Relaxed crystal structures

AgPb2BiTe4 (Cmmm), relaxed in r2SCAN+rVV10:
{"group": "Cmmm", "cell": {"a": 12.601, "b": 8.949, "c": 4.496}, "sites": [["Ag", "2a", 0, 0, 0], ["Bi", "2b", 0.5, 0, 0], ["Pb", "4f", 0.25, 0.25, 0.5], ["Te", "4g", 0.2438, 0, 0], ["Te", "4j", 0, 0.2441, 0.5]]}

NaAgBi2Te4 (P2/m), relaxed in r2SCAN+rVV10:
{"group": "P2/m", "cell": {"a": 7.658, "b": 4.418, "c": 7.638, "beta": 109.6}, "sites": [["Ag", "1a", 0, 0, 0], ["Na", "1e", 0.5, 0.5, 0], ["Bi", "1f", 0, 0.5, 0.5], ["Bi", "1g", 0.5, 0, 0.5], ["Te", "2m", 0.7556, 0, 0.247], ["Te", "2n", 0.2398, 0.5, 0.2416]]}

NaAgBi2Te4 (Imma), relaxed in r2SCAN+rVV10:
{"group": "Imma", "cell": {"a": 8.77, "b": 8.883, "c": 12.504}, "sites": [["Ag", "4a", 0, 0, 0], ["Na", "4c", 0.25, 0.25, 0.25], ["Bi", "4b", 0, 0, 0.5], ["Bi", "4d", 0.25, 0.25, 0.75], ["Te", "8h", 0, -0.0016, 0.2458], ["Te", "8i", 0.2405, 0.25, -0.0009]]}

KAgBi2Te4 (R-3m), relaxed in r2SCAN+rVV10:
{"group": "R-3m", "cell": {"a": 4.457, "c": 45.514}, "sites": [["Ag", "3a", 0, 0, 0], ["K", "3b", 0, 0, 0.5], ["Bi", "6c", 0, 0, 0.2578], ["Te", "6c", 0, 0, 0.3685], ["Te", "6c", 0, 0, 0.1148]]}
